Relaxed crystal structures

SrCaTi2O6 (Pmc21), relaxed in r2SCAN:
{"group": "Pmc2_1", "cell": {"a": 7.715, "b": 5.472, "c": 5.498}, "sites": [["Ca", "2a", 0, 0.255, 0.027], ["Sr", "2b", 0.5, 0.2488, 0.9771], ["Ti", "4c", 0.245, 0.2458, 0.5013], ["O", "2a", 0, 0.1836, 0.4669], ["O", "2b", 0.5, 0.2946, 0.4877], ["O", "4c", 0.2132, 0.4702, 0.7613], ["O", "4c", 0.271, 0.027, 0.2054]]}

NdAgTi2O6 (R32), relaxed in r2SCAN:
{"group": "R32", "cell": {"a": 5.467, "c": 13.319}, "sites": [["Nd", "3a", 0, 0, 0], ["Ag", "3b", 0, 0, 0.5], ["Ti", "6c", 0, 0, 0.2499], ["O", "9d", 0.4343, 0, 0], ["O", "9e", 0.5547, 0, 0.5]]}

LaAgTi2O6 (R3), relaxed in r2SCAN:
{"group": "R3", "cell": {"a": 5.49, "c": 13.466}, "sites": [["La", "3a", 0, 0, 0.01], ["Ag", "3a", 0, 0, 0.5065], ["Ti", "3a", 0, 0, 0.2592], ["Ti", "3a", 0, 0, 0.7596], ["O", "9b", 0.4457, -0.0003, 0.0006], ["O", "9b", 0.5503, 0.0008, 0.5003]]}

SrPbTi2O6 (Pmc21), relaxed in r2SCAN:
{"group": "Pmc2_1", "cell": {"a": 7.81, "b": 5.574, "c": 5.634}, "sites": [["Pb", "2a", 0, 0.2509, 0.063], ["Sr", "2b", 0.5, 0.2505, 0.0296], ["Ti", "4c", 0.2527, 0.2499, 0.5364], ["O", "2a", 0, 0.2404, 0.4931], ["O", "2b", 0.5, 0.2618, 0.5032], ["O", "4c", 0.2505, 0.5049, 0.7474], ["O", "4c", 0.2617, -0.0029, 0.2551]]}

SrHgTi2O6 (Pmc21), relaxed in r2SCAN:
{"group": "Pmc2_1", "cell": {"a": 7.718, "b": 5.487, "c": 5.603}, "sites": [["Hg", "2a", 0, 0.2403, 0.015], ["Sr", "2b", 0.5, 0.2468, 1.0073], ["Ti", "4c", 0.2481, 0.246, 0.5164], ["O", "2a", 0, 0.1665, 0.5432], ["O", "2b", 0.5, 0.3018, 0.5533], ["O", "4c", 0.2168, 0.4667, 0.842], ["O", "4c", 0.2844, 0.0307, 0.2723]]}

NaBiTi2O6 (P21), relaxed in r2SCAN:
{"group": "P2_1", "cell": {"a": 5.424, "b": 8.08, "c": 5.397, "beta": 90.97}, "sites": [["Bi", "2a", 0.0398, 0.263, 0.9851], ["Na", "2a", 0.5175, 0.2531, 0.4975], ["Ti", "2a", 0.0047, -0.006, 0.4973], ["Ti", "2a", 0.4955, -0.0064, -0.0028], ["O", "2a", 0.5056, 0.2106, 0.0575], ["O", "2a", 0.9621, 0.2107, 0.4567], ["O", "2a", 0.2917, 0.0031, 0.7077], ["O", "2a", 0.265, 0.4194, 0.7366], ["O", "2a", 0.7978, -0.0346, 0.7864], ["O", "2a", 0.7855, 0.4452, 0.797]]}

NaBiTi2O6 (R-3), relaxed in r2SCAN:
{"group": "R-3", "cell": {"a": 5.455, "c": 26.571}, "sites": [["Bi", "6c", 0, 0, 0.1223], ["Na", "6c", 0, 0, 0.3755], ["Ti", "3a", 0, 0, 0], ["Ti", "3b", 0, 0, 0.5], ["Ti", "6c", 0, 0, 0.255], ["O", "18f", 0.4327, 0.0057, 0.1268], ["O", "18f", 0.5674, 0.0083, 0.3772]]}

NaBiTi2O6 (P1), relaxed in r2SCAN:
{"group": "P1", "cell": {"a": 10.98, "b": 9.487, "c": 5.517, "alpha": 89.64, "beta": 90.16, "gamma": 125.01}, "sites": [["Na", "1a", 0.1342, 0.2457, 0.016], ["Na", "1a", 0.8715, 0.7522, 0.0181], ["Na", "1a", 0.8886, 0.2417, 0.5157], ["Na", "1a", 0.1273, 0.7614, 0.5089], ["Bi", "1a", 0.3991, 0.254, 0.5778], ["Bi", "1a", 0.6089, 0.7461, 0.5441], ["Bi", "1a", 0.6694, 0.2628, 0.0324], ["Bi", "1a", 0.3671, 0.7541, 0.0711], ["Ti", "1a", 0.0045, -0.0021, 0.5205], ["Ti", "1a", 0.0144, 0.5121, -0.0071], ["Ti", "1a", 0.511, 0.0038, 0.5134], ["Ti", "1a", 0.5025, 0.4956, 0.028], ["Ti", "1a", 0.2339, 0.9882, 0.0196], ["Ti", "1a", 0.773, 0.004, 0.0171], ["Ti", "1a", 0.2323, 0.4757, 0.5076], ["Ti", "1a", 0.7728, 0.5124, 0.511], ["O", "1a", 0.3712, 0.2432, -0.01], ["O", "1a", 0.6312, 0.7412, 0.938], ["O", "1a", 0.8669, 0.2455, 0.0488], ["O", "1a", 0.1277, 0.7455, 0.9353], ["O", "1a", 0.6247, 0.2414, 0.4271], ["O", "1a", 0.3989, 0.7464, 0.4896], ["O", "1a", 0.1212, 0.246, 0.4496], ["O", "1a", 0.8805, 0.7442, 0.547], ["O", "1a", 0.1566, 0.0194, 0.7058], ["O", "1a", 0.8483, 0.9692, 0.2823], ["O", "1a", 0.6551, 0.0032, 0.6887], ["O", "1a", 0.3459, 0.9536, 0.2524], ["O", "1a", 0.4082, 0.0226, 0.7525], ["O", "1a", 0.6001, 0.9772, 0.1816], ["O", "1a", 0.9075, 0.019, 0.7821], ["O", "1a", 0.1012, 0.9749, 0.2164], ["O", "1a", 0.393, 0.4834, 0.6845], ["O", "1a", 0.6172, 0.508, 0.2721], ["O", "1a", 0.8766, 0.4623, 0.7141], ["O", "1a", 0.137, 0.5403, 0.2665], ["O", "1a", 0.6212, 0.455, 0.7541], ["O", "1a", 0.3685, 0.5127, 0.1954], ["O", "1a", 0.1327, 0.4726, 0.7756], ["O", "1a", 0.8628, 0.5096, 0.1973]]}

NaNdTi2O6 (P-1), relaxed in r2SCAN:
{"group": "P-1", "cell": {"a": 10.91, "b": 9.412, "c": 5.435, "alpha": 89.93, "beta": 90.15, "gamma": 125.41}, "sites": [["Na", "2i", 0.1334, 0.2458, 0.9938], ["Na", "2i", 0.8844, 0.2488, 0.5073], ["Nd", "2i", 0.3833, 0.2481, 0.5054], ["Nd", "2i", 0.6385, 0.2514, 0.9945], ["Ti", "1b", 0, 0, 0.5], ["Ti", "1c", 0, 0.5, 0], ["Ti", "1f", 0.5, 0, 0.5], ["Ti", "1e", 0.5, 0.5, 0], ["Ti", "2i", 0.2316, 0.9876, 0.0038], ["Ti", "2i", 0.234, 0.4866, 0.5011], ["O", "2i", 0.3738, 0.2488, 0.0674], ["O", "2i", 0.8637, 0.252, 0.071], ["O", "2i", 0.612, 0.2492, 0.4281], ["O", "2i", 0.134, 0.2506, 0.4324], ["O", "2i", 0.1546, 0.0329, 0.7232], ["O", "2i", 0.65, 0.0358, 0.7361], ["O", "2i", 0.407, 0.0406, 0.7705], ["O", "2i", 0.9026, 0.0365, 0.7681], ["O", "2i", 0.3826, 0.4733, 0.7111], ["O", "2i", 0.8645, 0.4587, 0.7274], ["O", "2i", 0.6136, 0.4537, 0.7757], ["O", "2i", 0.1293, 0.4702, 0.7853]]}

KBiTi2O6 (P1), relaxed in r2SCAN:
{"group": "P1", "cell": {"a": 11.223, "b": 9.656, "c": 5.653, "alpha": 88.25, "beta": 92.01, "gamma": 125.69}, "sites": [["K", "1a", 0.131, 0.247, 0.01], ["K", "1a", 0.8851, 0.7475, 0.0095], ["K", "1a", 0.8836, 0.2435, 0.5038], ["K", "1a", 0.1292, 0.7454, 0.5041], ["Bi", "1a", 0.3479, 0.2466, 0.5617], ["Bi", "1a", 0.6047, 0.736, 0.5708], ["Bi", "1a", 0.666, 0.2837, 0.0647], ["Bi", "1a", 0.3968, 0.7866, 0.0585], ["Ti", "1a", -0.0115, -0.0192, 0.512], ["Ti", "1a", 0.0167, 0.5065, 0.0003], ["Ti", "1a", 0.5078, 0.0022, 0.523], ["Ti", "1a", 0.5062, 0.4904, 0.0276], ["Ti", "1a", 0.2446, 0.9933, 0.0175], ["Ti", "1a", 0.7736, 0.0086, 0.0077], ["Ti", "1a", 0.2367, 0.4875, 0.5083], ["Ti", "1a", 0.7629, 0.5041, 0.5268], ["O", "1a", 0.3886, 0.2404, -0.0396], ["O", "1a", 0.6266, 0.7321, 0.9592], ["O", "1a", 0.877, 0.2372, -0.0101], ["O", "1a", 0.1349, 0.7414, 0.9929], ["O", "1a", 0.6345, 0.236, 0.4584], ["O", "1a", 0.4, 0.7369, 0.462], ["O", "1a", 0.1478, 0.2452, 0.5045], ["O", "1a", 0.8854, 0.7427, 0.4961], ["O", "1a", 0.1481, 0.004, 0.7322], ["O", "1a", 0.881, 0.9925, 0.2502], ["O", "1a", 0.6343, -0.0301, 0.7067], ["O", "1a", 0.38, 0.9713, 0.2371], ["O", "1a", 0.3967, -0.0172, 0.7558], ["O", "1a", 0.6206, 0.9821, 0.1917], ["O", "1a", 0.8829, -0.0145, 0.7417], ["O", "1a", 0.1442, 1.0022, 0.2406], ["O", "1a", 0.3939, 0.4896, 0.7192], ["O", "1a", 0.6403, 0.4768, 0.2158], ["O", "1a", 0.8752, 0.4836, 0.7506], ["O", "1a", 0.1399, 0.498, 0.2398], ["O", "1a", 0.6298, 0.4848, 0.7175], ["O", "1a", 0.3937, 0.484, 0.2456], ["O", "1a", 0.137, 0.4966, 0.7389], ["O", "1a", 0.8783, 0.4775, 0.2258]]}

LiBiTi2O6 (P1), relaxed in r2SCAN:
{"group": "P1", "cell": {"a": 10.652, "b": 5.856, "c": 5.304, "alpha": 63.58, "beta": 89.99, "gamma": 117.32}, "sites": [["Li", "1a", 0.15, 0.2457, 0.03], ["Li", "1a", 0.911, 0.2754, 0.5477], ["Bi", "1a", 0.3485, 0.0954, 0.6471], ["Bi", "1a", 0.638, 0.1104, 0.0988], ["Ti", "1a", 0.2172, 0.53, 0.3977], ["Ti", "1a", 0.4745, 0.5257, 0.9238], ["Ti", "1a", 0.7291, 0.547, 0.3952], ["Ti", "1a", 0.9878, 0.5499, 0.9133], ["O", "1a", 0.0672, 0.3999, 0.2234], ["O", "1a", 0.0873, 0.4701, 0.6933], ["O", "1a", 0.0979, 0.933, 0.7636], ["O", "1a", 0.3144, 0.3909, 0.2203], ["O", "1a", 0.3233, 0.9162, 0.1653], ["O", "1a", 0.3362, 0.4416, 0.6875], ["O", "1a", 0.5659, 0.3958, 0.2327], ["O", "1a", 0.5719, 0.4074, 0.7241], ["O", "1a", 0.5723, 0.9098, 0.7639], ["O", "1a", 0.8022, 0.9251, 0.1882], ["O", "1a", 0.8221, 0.4227, 0.2164], ["O", "1a", 0.8259, 0.4427, 0.7139]]}

NaBiTi2O6 (P1), relaxed in r2SCAN:
{"group": "P1", "cell": {"a": 10.901, "b": 5.623, "c": 5.447, "alpha": 60.61, "beta": 90.62, "gamma": 119.27}, "sites": [["Na", "1a", 0.15, 0.2457, 0.03], ["Na", "1a", 0.8966, 0.2415, 0.5403], ["Bi", "1a", 0.3892, 0.2832, 0.5435], ["Bi", "1a", 0.6691, 0.2997, -0.0108], ["Ti", "1a", 0.2452, 0.6993, 0.305], ["Ti", "1a", 0.5075, 0.7124, 0.8113], ["Ti", "1a", 0.7699, 0.7216, 0.2867], ["Ti", "1a", 1.0221, 0.7078, 0.8115], ["O", "1a", 0.1081, 0.5824, 0.1102], ["O", "1a", 0.1225, 0.6694, 0.5676], ["O", "1a", 0.1405, 1.1455, 0.6307], ["O", "1a", 0.3696, 0.6186, 0.1033], ["O", "1a", 0.3554, 1.1368, 0.0413], ["O", "1a", 0.3856, 0.6718, 0.5549], ["O", "1a", 0.6088, 0.5843, 0.1079], ["O", "1a", 0.611, 0.6134, 0.5947], ["O", "1a", 0.6327, 1.1421, 0.6239], ["O", "1a", 0.8559, 1.1498, 0.0434], ["O", "1a", 0.8646, 0.6232, 0.0994], ["O", "1a", 0.8673, 0.6883, 0.5915]]}
